Relaxed structures from a DFT study of the reaction (O)2GaMe* + H2O → (O)2Ga(OH)* + CH4 (co-reactant's ligand exchange; following O-H* + GaMe3 → O-GaMe2* + CH4 and then O-H* + O-GaMe2* → (O)2GaMe* + CH4; the grafted Ga is bonded to two O and two OH of the surface) on hydroxylated β-Ga2O3(010), with 5.8 terminal OH and 5.8 bridging OH per nm²

They can include metastable forms and reference structures, such as a clean host or a free molecule. Learned potentials proposed many of the starting structures, and made any amorphous part.

A slab (CGa49H35O89), relaxed in r2SCAN+rVV10 with the first 64 atoms held:
174
Lattice="11.595 0 0 -2.9132 11.8541 0 0 0 27.5" pbc="T T F"
H 0.086 2.013 6
H 5.876 2.017 6.003
H 3.481 5.823 6.08
H 9.279 5.826 6.08
H 0.776 6.104 6.14
H 6.575 6.106 6.142
H 3.143 9.469 6.338
H 8.938 9.467 6.337
O 2.661 6.245 6.366
O 8.458 6.245 6.366
O -0.102 5.953 6.536
O 5.697 5.956 6.538
O 2.764 10.25 6.752
O 8.56 10.249 6.75
O -0.211 1.915 6.909
O 5.583 1.913 6.912
H -0.789 7.461 7.334
H 5.008 7.463 7.335
H 4.661 0.448 7.402
H 10.461 0.448 7.402
H -1.98 11.414 7.382
H 3.818 11.414 7.382
H 4.384 3.201 7.571
H 10.173 3.206 7.567
Ga 0.117 4.928 8.009
Ga 5.914 4.929 8.009
Ga 2.827 6.977 7.999
Ga 8.624 6.977 8
O 1.466 0.061 8.066
O 7.262 0.062 8.067
O -1.32 7.886 8.054
O 4.476 7.888 8.054
O 1.3 11.826 8.138
O 7.098 11.827 8.137
O 1.547 3.789 8.156
O 7.344 3.789 8.156
O 4.306 3.982 8.152
O 10.102 3.982 8.155
O 1.374 8.075 8.206
O 7.172 8.075 8.206
Ga 1.709 9.922 8.244
Ga 7.506 9.922 8.244
Ga 1.116 1.959 8.26
Ga 6.912 1.959 8.261
Ga 2.921 4.041 9.534
Ga 8.717 4.042 9.535
Ga 4.236 1.048 9.644
Ga 10.034 1.049 9.644
O 2.686 2.036 9.598
O 8.483 2.036 9.598
O 0.06 5.902 9.586
O 5.857 5.903 9.587
O 2.857 5.961 9.554
O 8.654 5.961 9.554
Ga -0.03 7.827 9.558
Ga 5.768 7.827 9.558
O 0.17 9.834 9.603
O 5.967 9.835 9.604
Ga -1.381 10.825 9.586
Ga 4.416 10.825 9.586
O 2.834 9.941 9.747
O 8.632 9.941 9.747
O 0.026 1.931 9.768
O 5.823 1.93 9.769
O 9.952 3.977 11.049
O -1.297 7.889 11.041
O 4.508 7.885 11.038
O 1.542 3.847 11.134
O 7.338 3.849 11.135
O 4.143 3.981 11.066
Ga -0.029 4.843 11.08
Ga 5.755 4.841 11.078
Ga 2.9 7.006 11.066
Ga 8.695 7.003 11.066
O 1.33 8.014 11.133
O 7.128 8.015 11.138
O -1.403 11.819 11.148
O 4.274 0.041 11.184
O 10.074 0.053 11.19
Ga 1.329 1.878 11.217
Ga 7.12 1.874 11.223
Ga 1.552 9.988 11.212
Ga 7.344 9.997 11.208
O 4.395 11.82 11.154
O 2.776 2.047 12.65
Ga 2.978 4.048 12.602
Ga 8.789 4.045 12.557
O 0.034 5.906 12.58
O 5.836 5.898 12.586
O 2.819 5.97 12.582
O 8.616 5.961 12.582
Ga -0.126 7.815 12.56
Ga 5.679 7.824 12.56
O 5.893 9.823 12.638
Ga 4.35 1.051 12.729
Ga 10.147 1.064 12.736
O 5.962 1.915 12.748
O 8.572 2.063 12.666
O 0.092 9.794 12.651
O 2.712 9.94 12.742
O 8.504 9.943 12.742
Ga -1.475 10.807 12.69
Ga 4.317 10.82 12.71
O 0.172 1.911 12.755
O 10.089 4.001 14.028
O -1.399 7.846 14.047
O 4.397 7.898 14.006
O 1.614 3.907 14.14
O 4.228 4.021 14.076
Ga 0.075 4.937 14.143
Ga 5.824 4.883 14.11
Ga 2.832 6.981 14.108
Ga 8.59 6.988 14.109
O 1.266 7.954 14.134
O 7.035 7.971 14.136
O 4.277 0.002 14.245
Ga 1.441 1.897 14.225
O 7.388 3.886 14.162
Ga 1.446 9.939 14.234
Ga 7.231 9.976 14.217
O -1.415 11.8 14.246
O 10.085 0.056 14.277
Ga 7.209 1.899 14.265
O 4.376 11.837 14.265
Ga 8.922 4.05 15.47
Ga -0.217 7.729 15.505
Ga 5.512 7.865 15.517
O 2.803 2.118 15.59
Ga 3.098 4.015 15.644
O 8.556 5.928 15.596
O 5.881 5.967 15.616
O 0.04 9.613 15.642
O 5.853 9.716 15.581
O 5.854 1.941 15.682
O 8.635 2.206 15.65
O 0.078 5.896 15.699
O 2.922 5.993 15.66
O 8.534 9.837 15.743
O 2.745 9.894 15.743
Ga 4.232 1.016 15.795
Ga 10.056 1.069 15.84
O 0.143 1.949 15.805
Ga -1.404 10.734 15.755
Ga 4.398 10.805 15.805
H 5.708 2.765 16.198
H 5.399 5.472 16.326
H 0.697 1.426 16.434
H 3.43 6.503 16.35
H 7.99 10.287 16.433
H 2.208 10.297 16.465
H 1.085 4.994 16.638
O 4.583 4.029 16.847
H -0.899 4.827 16.801
H 1.003 3.442 16.907
O 1.592 4.209 17.018
O 4.529 7.587 17.068
O 9.851 4.49 17.185
O -1.239 7.585 17.188
O -1.436 11.756 17.27
O 1.474 11.825 17.266
O 7.324 11.83 17.278
Ga 9.016 6.235 17.366
O 4.579 11.52 17.446
H 4.165 8.384 17.464
H -1.438 8.406 17.65
H 6.71 0.161 17.718
H -2.297 11.673 17.709
H 0.604 11.718 17.68
H 6.438 11.685 17.66
H 4.322 4.018 17.772
H 6.91 7.149 18.423
C 7.738 6.535 18.781
H 7.332 5.578 19.11
H 8.203 7.025 19.636

A slab (CGa49H35O89), relaxed in r2SCAN+rVV10 with the first 64 atoms held:
174
Lattice="11.595 0 0 -2.9132 11.8541 0 0 0 27.5" pbc="T T F"
H 0.086 2.013 6
H 5.876 2.017 6.003
H 3.481 5.823 6.08
H 9.279 5.826 6.08
H 0.776 6.104 6.14
H 6.575 6.106 6.142
H 3.143 9.469 6.338
H 8.938 9.467 6.337
O 2.661 6.245 6.366
O 8.458 6.245 6.366
O -0.102 5.953 6.536
O 5.697 5.956 6.538
O 2.764 10.25 6.752
O 8.56 10.249 6.75
O -0.211 1.915 6.909
O 5.583 1.913 6.912
H -0.789 7.461 7.334
H 5.008 7.463 7.335
H 4.661 0.448 7.402
H 10.461 0.448 7.402
H -1.98 11.414 7.382
H 3.818 11.414 7.382
H 4.384 3.201 7.571
H 10.173 3.206 7.567
Ga 0.117 4.928 8.009
Ga 5.914 4.929 8.009
Ga 2.827 6.977 7.999
Ga 8.624 6.977 8
O 1.466 0.061 8.066
O 7.262 0.062 8.067
O -1.32 7.886 8.054
O 4.476 7.888 8.054
O 1.3 11.826 8.138
O 7.098 11.827 8.137
O 1.547 3.789 8.156
O 7.344 3.789 8.156
O 4.306 3.982 8.152
O 10.102 3.982 8.155
O 1.374 8.075 8.206
O 7.172 8.075 8.206
Ga 1.709 9.922 8.244
Ga 7.506 9.922 8.244
Ga 1.116 1.959 8.26
Ga 6.912 1.959 8.261
Ga 2.921 4.041 9.534
Ga 8.717 4.042 9.535
Ga 4.236 1.048 9.644
Ga 10.034 1.049 9.644
O 2.686 2.036 9.598
O 8.483 2.036 9.598
O 0.06 5.902 9.586
O 5.857 5.903 9.587
O 2.857 5.961 9.554
O 8.654 5.961 9.554
Ga -0.03 7.827 9.558
Ga 5.768 7.827 9.558
O 0.17 9.834 9.603
O 5.967 9.835 9.604
Ga -1.381 10.825 9.586
Ga 4.416 10.825 9.586
O 2.834 9.941 9.747
O 8.632 9.941 9.747
O 0.026 1.931 9.768
O 5.823 1.93 9.769
O 9.948 3.978 11.047
O -1.296 7.888 11.04
O 4.511 7.884 11.041
O 1.541 3.846 11.136
O 7.335 3.851 11.133
O 4.142 3.976 11.068
Ga -0.031 4.84 11.077
Ga 5.752 4.842 11.079
Ga 2.902 7.008 11.063
Ga 8.698 7.001 11.071
O 1.332 8.015 11.131
O 7.13 8.012 11.139
O 4.273 0.045 11.184
O 10.073 0.051 11.189
Ga 1.328 1.876 11.218
Ga 7.12 1.873 11.221
Ga 1.55 9.992 11.211
Ga 7.349 9.995 11.209
O -1.403 11.818 11.154
O 4.397 11.819 11.154
Ga 2.977 4.047 12.605
Ga 8.776 4.048 12.552
O 0.036 5.904 12.574
O 5.829 5.889 12.595
O 2.826 5.969 12.577
O 8.61 5.964 12.59
Ga -0.122 7.817 12.555
Ga 5.69 7.816 12.561
O 0.094 9.799 12.646
O 5.903 9.816 12.642
Ga 4.347 1.058 12.728
Ga 10.139 1.066 12.732
O 0.168 1.91 12.749
O 5.957 1.923 12.743
O 2.769 2.049 12.66
O 8.565 2.064 12.659
O 2.716 9.949 12.739
O 8.512 9.938 12.74
Ga -1.472 10.813 12.704
Ga 4.327 10.816 12.707
O 10.07 4.004 14.01
O 4.415 7.898 14.009
O 1.613 3.918 14.149
O 4.21 4.016 14.097
Ga 0.057 4.923 14.129
Ga 5.808 4.872 14.12
Ga 2.846 6.986 14.096
Ga 8.61 6.968 14.135
O -1.383 7.834 14.052
O 1.289 7.964 14.112
O 7.052 7.954 14.149
O 4.266 0.02 14.247
Ga 1.418 1.891 14.232
O 7.381 3.889 14.169
Ga 1.46 9.956 14.231
Ga 7.248 9.968 14.217
O 10.087 0.048 14.268
Ga 7.194 1.897 14.262
O -1.431 11.8 14.272
O 4.373 11.836 14.258
Ga 8.927 4.021 15.468
Ga -0.167 7.746 15.483
Ga 5.534 7.863 15.518
O 2.744 2.124 15.632
O 8.612 2.18 15.631
Ga 3.03 4.026 15.645
O 8.62 5.906 15.632
O 5.898 5.956 15.631
O 0.069 9.623 15.607
O 5.869 9.716 15.586
O 5.822 1.956 15.671
O 0.03 2.071 15.672
O 0.106 5.908 15.662
O 2.936 6.008 15.652
O 8.554 9.82 15.722
O 2.759 9.91 15.748
Ga 4.196 1.03 15.8
Ga 10.043 1.053 15.826
Ga -1.384 10.727 15.783
Ga 4.415 10.81 15.801
H 5.674 2.79 16.164
H 3.462 6.513 16.333
H 5.41 5.493 16.351
H 8.026 10.232 16.441
H 0.564 2.101 16.479
H 0.894 5.115 16.498
H 2.222 10.336 16.46
O 4.5 4.038 16.872
O 1.423 4.322 17.015
O 4.538 7.586 17.065
O -1.09 7.579 17.209
O 10.306 0.032 17.297
H -0.905 4.174 17.254
O 9.738 4.351 17.258
O 1.479 11.839 17.265
Ga 9.187 6.208 17.368
H 4.16 8.388 17.438
O -1.317 11.459 17.435
O 4.625 11.554 17.427
H 6.772 0.225 17.685
H -1.315 8.399 17.666
H -2.206 11.703 17.734
H 0.606 11.679 17.663
H 6.517 11.722 17.691
H 4.31 3.835 17.791
H 1.79 4.733 17.806
H 7.219 7.323 18.501
C 7.949 6.573 18.81
H 7.409 5.662 19.067
H 8.467 6.933 19.699

A slab (CGa49H35O89), relaxed in r2SCAN+rVV10 with the first 64 atoms held:
174
Lattice="11.595 0 0 -2.9132 11.8541 0 0 0 27.5" pbc="T T F"
H 0.086 2.013 6
H 5.876 2.017 6.003
H 3.481 5.823 6.08
H 9.279 5.826 6.08
H 0.776 6.104 6.14
H 6.575 6.106 6.142
H 3.143 9.469 6.338
H 8.938 9.467 6.337
O 2.661 6.245 6.366
O 8.458 6.245 6.366
O -0.102 5.953 6.536
O 5.697 5.956 6.538
O 2.764 10.25 6.752
O 8.56 10.249 6.75
O -0.211 1.915 6.909
O 5.583 1.913 6.912
H -0.789 7.461 7.334
H 5.008 7.463 7.335
H 4.661 0.448 7.402
H 10.461 0.448 7.402
H -1.98 11.414 7.382
H 3.818 11.414 7.382
H 4.384 3.201 7.571
H 10.173 3.206 7.567
Ga 0.117 4.928 8.009
Ga 5.914 4.929 8.009
Ga 2.827 6.977 7.999
Ga 8.624 6.977 8
O 1.466 0.061 8.066
O 7.262 0.062 8.067
O -1.32 7.886 8.054
O 4.476 7.888 8.054
O 1.3 11.826 8.138
O 7.098 11.827 8.137
O 1.547 3.789 8.156
O 7.344 3.789 8.156
O 4.306 3.982 8.152
O 10.102 3.982 8.155
O 1.374 8.075 8.206
O 7.172 8.075 8.206
Ga 1.709 9.922 8.244
Ga 7.506 9.922 8.244
Ga 1.116 1.959 8.26
Ga 6.912 1.959 8.261
Ga 2.921 4.041 9.534
Ga 8.717 4.042 9.535
Ga 4.236 1.048 9.644
Ga 10.034 1.049 9.644
O 2.686 2.036 9.598
O 8.483 2.036 9.598
O 0.06 5.902 9.586
O 5.857 5.903 9.587
O 2.857 5.961 9.554
O 8.654 5.961 9.554
Ga -0.03 7.827 9.558
Ga 5.768 7.827 9.558
O 0.17 9.834 9.603
O 5.967 9.835 9.604
Ga -1.381 10.825 9.586
Ga 4.416 10.825 9.586
O 2.834 9.941 9.747
O 8.632 9.941 9.747
O 0.026 1.931 9.768
O 5.823 1.93 9.769
O 9.955 3.995 11.049
O -1.3 7.868 11.037
O 4.514 7.884 11.042
O 1.536 3.865 11.138
O 7.343 3.852 11.126
O 4.136 3.986 11.069
Ga 5.755 4.833 11.07
Ga -0.031 4.868 11.11
Ga 2.903 7.014 11.061
Ga 8.694 6.977 11.098
O 1.324 8.007 11.127
O 7.134 8.001 11.144
O -1.402 11.827 11.143
O 4.271 0.049 11.185
O 10.073 0.041 11.183
Ga 1.321 1.888 11.215
Ga 7.131 1.872 11.212
Ga 1.544 9.991 11.2
Ga 7.354 9.984 11.209
O 4.399 11.813 11.154
Ga -0.133 7.815 12.549
O 2.757 2.084 12.648
O 8.573 2.056 12.644
Ga 8.793 4.038 12.554
Ga 2.955 4.077 12.599
O 0.027 5.906 12.641
O 5.84 5.884 12.581
O 8.617 5.949 12.631
O 2.812 5.993 12.586
Ga 5.696 7.8 12.562
O 0.099 9.797 12.625
O 5.913 9.787 12.645
Ga 4.336 1.093 12.708
Ga 10.146 1.053 12.725
O 0.156 1.929 12.741
O 5.957 1.938 12.723
O 2.726 9.916 12.714
O 8.518 9.937 12.737
Ga -1.467 10.81 12.682
Ga 4.337 10.787 12.69
O 10.08 3.983 14.031
O -1.416 7.861 14.018
O 4.43 7.869 14.02
O 4.192 4.047 14.078
Ga 5.808 4.865 14.102
Ga 2.84 6.993 14.121
O 1.269 7.969 14.139
O 4.306 0.046 14.214
O 10.094 0.022 14.25
Ga 1.415 1.925 14.216
Ga 7.183 1.858 14.23
O 7.376 3.874 14.15
O 1.568 3.955 14.186
Ga 0.016 4.97 14.241
Ga 8.632 6.891 14.229
O 7.096 7.931 14.195
Ga 7.267 9.943 14.221
Ga 1.485 9.994 14.192
O -1.412 11.835 14.211
O 4.363 11.801 14.236
Ga 8.87 3.945 15.45
Ga -0.211 7.912 15.447
Ga 5.557 7.842 15.53
O 0.096 9.766 15.545
O 5.836 1.968 15.648
O 2.792 2.129 15.568
O 8.577 2.093 15.576
O 5.926 5.937 15.61
O 5.885 9.701 15.579
Ga 3.061 4.023 15.652
O 2.862 6.004 15.683
O 2.77 9.884 15.708
Ga 4.227 1.036 15.78
Ga 10.057 1.046 15.801
O 0.144 1.907 15.77
O 8.724 5.83 15.754
O -0.049 6.015 15.825
O 8.575 9.9 15.78
Ga -1.369 10.831 15.754
Ga 4.424 10.786 15.787
H 5.704 2.787 16.172
H 5.448 5.454 16.329
H 0.696 1.392 16.414
H 3.404 6.502 16.358
H 2.234 10.28 16.432
H 8.018 10.379 16.449
H 9.423 8.47 16.736
O 4.547 4.04 16.845
H 1.062 4.979 16.772
H 0.891 3.443 16.877
O 10.014 3.945 16.977
O 1.536 4.156 17.047
O -1.38 7.947 16.95
O 4.541 7.557 17.053
O 1.509 0.026 17.247
Ga 10.043 5.985 17.15
O 4.432 0 17.251
O 7.312 11.844 17.272
O 4.571 11.496 17.434
H 4.23 8.354 17.491
H 6.421 11.674 17.63
H 6.674 0.093 17.703
H 0.662 11.733 17.685
H 9.7 3.49 17.764
H 4.298 4.028 17.773
H -2.197 11.69 17.769
C 10.049 5.92 19.104
H -0.738 5.276 19.455
H 9.107 5.499 19.466
H -1.423 6.913 19.531

A slab (CGa49H33O88), relaxed in r2SCAN+rVV10 with the first 64 atoms held:
171
Lattice="11.595 0 0 -2.9132 11.8541 0 0 0 27.5" pbc="T T F"
H 0.086 2.013 6
H 5.876 2.017 6.003
H 3.481 5.823 6.08
H 9.279 5.826 6.08
H 0.776 6.104 6.14
H 6.575 6.106 6.142
H 3.143 9.469 6.338
H 8.938 9.467 6.337
O 2.661 6.245 6.366
O 8.458 6.245 6.366
O -0.102 5.953 6.536
O 5.697 5.956 6.538
O 2.764 10.25 6.752
O 8.56 10.249 6.75
O -0.211 1.915 6.909
O 5.583 1.913 6.912
H -0.789 7.461 7.334
H 5.008 7.463 7.335
H 4.661 0.448 7.402
H 10.461 0.448 7.402
H -1.98 11.414 7.382
H 3.818 11.414 7.382
H 4.384 3.201 7.571
H 10.173 3.206 7.567
Ga 0.117 4.928 8.009
Ga 5.914 4.929 8.009
Ga 2.827 6.977 7.999
Ga 8.624 6.977 8
O 1.466 0.061 8.066
O 7.262 0.062 8.067
O -1.32 7.886 8.054
O 4.476 7.888 8.054
O 1.3 11.826 8.138
O 7.098 11.827 8.137
O 1.547 3.789 8.156
O 7.344 3.789 8.156
O 4.306 3.982 8.152
O 10.102 3.982 8.155
O 1.374 8.075 8.206
O 7.172 8.075 8.206
Ga 1.709 9.922 8.244
Ga 7.506 9.922 8.244
Ga 1.116 1.959 8.26
Ga 6.912 1.959 8.261
Ga 2.921 4.041 9.534
Ga 8.717 4.042 9.535
Ga 4.236 1.048 9.644
Ga 10.034 1.049 9.644
O 2.686 2.036 9.598
O 8.483 2.036 9.598
O 0.06 5.902 9.586
O 5.857 5.903 9.587
O 2.857 5.961 9.554
O 8.654 5.961 9.554
Ga -0.03 7.827 9.558
Ga 5.768 7.827 9.558
O 0.17 9.834 9.603
O 5.967 9.835 9.604
Ga -1.381 10.825 9.586
Ga 4.416 10.825 9.586
O 2.834 9.941 9.747
O 8.632 9.941 9.747
O 0.026 1.931 9.768
O 5.823 1.93 9.769
O -1.292 7.868 11.043
O 4.509 7.894 11.04
O 1.529 3.867 11.136
O 7.35 3.851 11.117
O 4.141 3.982 11.054
O 9.953 3.998 11.073
Ga 5.767 4.822 11.059
Ga -0.038 4.879 11.117
Ga 2.903 7.02 11.056
Ga 8.698 6.979 11.094
O 1.324 8.013 11.134
O 7.135 7.997 11.136
O 4.41 11.809 11.149
O 10.085 0.035 11.182
O 4.26 0.055 11.189
Ga 1.31 1.884 11.222
Ga 7.14 1.874 11.203
Ga 1.541 9.998 11.204
Ga 7.359 9.978 11.212
O -1.412 11.827 11.15
O 8.585 2.042 12.623
Ga 8.806 4.038 12.6
Ga 2.942 4.076 12.553
O 5.83 5.89 12.56
O 2.801 5.989 12.577
O 8.628 5.961 12.628
Ga -0.127 7.823 12.559
Ga 5.697 7.797 12.556
O 0.103 9.819 12.636
O 5.922 9.769 12.644
Ga 10.15 1.036 12.732
Ga 4.332 1.098 12.715
O 5.967 1.911 12.712
O 2.747 2.089 12.652
O 0.015 5.899 12.659
O 2.717 9.944 12.722
O 8.529 9.91 12.737
Ga -1.473 10.813 12.695
Ga 4.349 10.769 12.675
O 0.142 1.955 12.752
O 7.351 3.873 14.045
O 4.205 4.027 14.011
O 4.421 7.849 14.016
O -1.405 7.907 14.036
Ga 5.808 4.862 14.068
Ga 2.818 6.997 14.107
O 1.282 8.011 14.128
Ga 7.222 1.81 14.188
Ga 1.401 1.935 14.235
O 1.56 3.958 14.212
O 9.977 4.041 14.183
Ga 8.662 6.907 14.213
O 7.095 7.904 14.2
Ga 7.29 9.913 14.235
Ga 1.491 10.05 14.211
O 4.401 11.766 14.222
O 7.226 11.836 14.241
O -1.414 11.853 14.222
O 4.311 0.11 14.263
Ga -0.027 4.937 14.256
Ga -0.17 7.946 15.44
O 8.661 2.066 15.467
Ga 3.106 4.044 15.526
Ga 8.542 3.966 15.546
Ga 5.545 7.817 15.526
O 5.913 2.022 15.62
O 2.785 2.18 15.603
O 5.879 5.892 15.609
O 5.896 9.671 15.585
O 0.1 9.789 15.566
O 2.782 5.973 15.657
O -0.021 6.056 15.749
O 2.773 9.921 15.726
Ga 10.088 1.018 15.786
Ga 4.285 1.149 15.826
O 0.103 1.998 15.751
O 8.749 5.892 15.771
O 8.616 9.866 15.799
Ga 4.45 10.783 15.79
Ga -1.363 10.867 15.78
H 6.278 2.592 16.344
H 5.343 5.415 16.3
H 3.334 6.447 16.339
H 2.249 10.347 16.444
H 0.672 1.653 16.47
H 8.051 10.346 16.462
O 4.325 4.15 16.934
Ga -1.439 6.006 17.008
O 4.498 7.527 17.028
H -2.045 8.422 16.953
O 7.507 3.757 17.063
O -1.243 7.891 17.092
O 1.551 0.019 17.29
O 4.468 0.069 17.265
H 7.129 4.6 17.331
O 7.368 11.817 17.252
O 4.635 11.505 17.425
H 4.184 8.326 17.461
H 6.479 11.672 17.632
H 6.771 0.145 17.71
H 0.696 11.807 17.698
H 3.963 4.344 17.802
H -2.203 11.758 17.757
H 9.502 4.108 18.549
H -0.342 4.427 18.623
C 10.265 4.885 18.574
H 10.12 5.495 19.465

A slab (CGa49H33O88), relaxed in r2SCAN+rVV10 with the first 64 atoms held:
171
Lattice="11.595 0 0 -2.9132 11.8541 0 0 0 27.5" pbc="T T F"
H 0.086 2.013 6
H 5.876 2.017 6.003
H 3.481 5.823 6.08
H 9.279 5.826 6.08
H 0.776 6.104 6.14
H 6.575 6.106 6.142
H 3.143 9.469 6.338
H 8.938 9.467 6.337
O 2.661 6.245 6.366
O 8.458 6.245 6.366
O -0.102 5.953 6.536
O 5.697 5.956 6.538
O 2.764 10.25 6.752
O 8.56 10.249 6.75
O -0.211 1.915 6.909
O 5.583 1.913 6.912
H -0.789 7.461 7.334
H 5.008 7.463 7.335
H 4.661 0.448 7.402
H 10.461 0.448 7.402
H -1.98 11.414 7.382
H 3.818 11.414 7.382
H 4.384 3.201 7.571
H 10.173 3.206 7.567
Ga 0.117 4.928 8.009
Ga 5.914 4.929 8.009
Ga 2.827 6.977 7.999
Ga 8.624 6.977 8
O 1.466 0.061 8.066
O 7.262 0.062 8.067
O -1.32 7.886 8.054
O 4.476 7.888 8.054
O 1.3 11.826 8.138
O 7.098 11.827 8.137
O 1.547 3.789 8.156
O 7.344 3.789 8.156
O 4.306 3.982 8.152
O 10.102 3.982 8.155
O 1.374 8.075 8.206
O 7.172 8.075 8.206
Ga 1.709 9.922 8.244
Ga 7.506 9.922 8.244
Ga 1.116 1.959 8.26
Ga 6.912 1.959 8.261
Ga 2.921 4.041 9.534
Ga 8.717 4.042 9.535
Ga 4.236 1.048 9.644
Ga 10.034 1.049 9.644
O 2.686 2.036 9.598
O 8.483 2.036 9.598
O 0.06 5.902 9.586
O 5.857 5.903 9.587
O 2.857 5.961 9.554
O 8.654 5.961 9.554
Ga -0.03 7.827 9.558
Ga 5.768 7.827 9.558
O 0.17 9.834 9.603
O 5.967 9.835 9.604
Ga -1.381 10.825 9.586
Ga 4.416 10.825 9.586
O 2.834 9.941 9.747
O 8.632 9.941 9.747
O 0.026 1.931 9.768
O 5.823 1.93 9.769
O 9.959 3.998 11.049
O -1.298 7.86 11.038
O 4.511 7.887 11.041
O 1.535 3.864 11.136
O 7.347 3.851 11.127
O 4.145 3.98 11.052
Ga 5.763 4.829 11.063
Ga -0.032 4.879 11.121
Ga 2.902 7.016 11.062
Ga 8.692 6.975 11.102
O 1.324 8.007 11.131
O 7.133 8.003 11.144
O -1.403 11.824 11.149
O 10.071 0.038 11.18
O 4.267 0.052 11.187
Ga 1.318 1.881 11.214
Ga 7.135 1.871 11.21
Ga 1.54 9.991 11.203
Ga 7.354 9.983 11.21
O 4.401 11.812 11.154
O 8.575 2.055 12.641
Ga 8.808 4.038 12.56
Ga 2.956 4.073 12.557
O 5.846 5.894 12.564
O 8.617 5.949 12.636
O 2.816 5.982 12.584
Ga -0.138 7.812 12.557
Ga 5.689 7.805 12.563
O 0.097 9.8 12.625
Ga 10.144 1.047 12.724
Ga 4.336 1.093 12.712
O 0.152 1.932 12.733
O 5.961 1.93 12.72
O 2.756 2.088 12.656
O 0.036 5.9 12.661
O 5.903 9.782 12.652
O 2.716 9.93 12.723
O 8.51 9.944 12.741
Ga -1.471 10.81 12.695
Ga 4.332 10.79 12.693
O 4.252 4.022 14.002
O 10.089 3.98 14.036
O 4.409 7.84 14.021
O -1.433 7.888 14.007
O 7.39 3.872 14.142
Ga 5.852 4.882 14.078
Ga 2.812 6.975 14.128
O 1.266 7.975 14.145
O 10.074 0.018 14.247
O 4.285 0.065 14.23
Ga 1.392 1.925 14.22
Ga 7.184 1.856 14.225
O 1.591 3.959 14.207
Ga 8.635 6.891 14.24
O 7.083 7.924 14.2
Ga 7.26 9.938 14.229
Ga 1.471 10.002 14.2
O -1.413 11.843 14.222
O 4.356 11.8 14.24
Ga 0.024 4.97 14.284
Ga -0.238 7.924 15.45
Ga 8.879 3.946 15.457
Ga 3.15 4.016 15.509
Ga 5.534 7.836 15.529
O 0.08 9.776 15.537
O 5.811 1.973 15.632
O 8.556 2.093 15.576
O 2.76 2.169 15.614
O 5.91 5.926 15.608
O 5.864 9.691 15.586
O 0.082 1.955 15.685
O 2.816 5.923 15.677
O 2.755 9.9 15.722
Ga 4.198 1.048 15.8
Ga 10.038 1.046 15.795
O 8.727 5.83 15.761
O -0.07 6.046 15.803
O 8.558 9.917 15.78
Ga -1.382 10.847 15.779
Ga 4.414 10.792 15.796
H 5.75 2.763 16.199
H 5.434 5.449 16.329
H 3.359 6.418 16.357
H 2.216 10.303 16.441
H 0.627 1.712 16.455
H 8.006 10.391 16.455
H 9.399 8.465 16.758
O 4.479 4.051 16.857
O 9.979 3.939 16.999
O 4.473 7.518 17.019
O -1.396 7.953 16.959
Ga 10.104 5.966 17.147
O 4.415 0.016 17.268
O 10.232 0.012 17.275
O -1.352 11.829 17.303
H 4.12 8.305 17.442
O 4.572 11.519 17.434
H 6.432 11.698 17.646
H 6.671 0.102 17.711
H 0.64 11.73 17.691
H 9.654 3.501 17.79
H 4.182 4.041 17.77
H -2.192 11.736 17.774
C 10.135 5.923 19.103
H -0.693 5.229 19.452
H 9.172 5.573 19.483
H -1.265 6.91 19.517
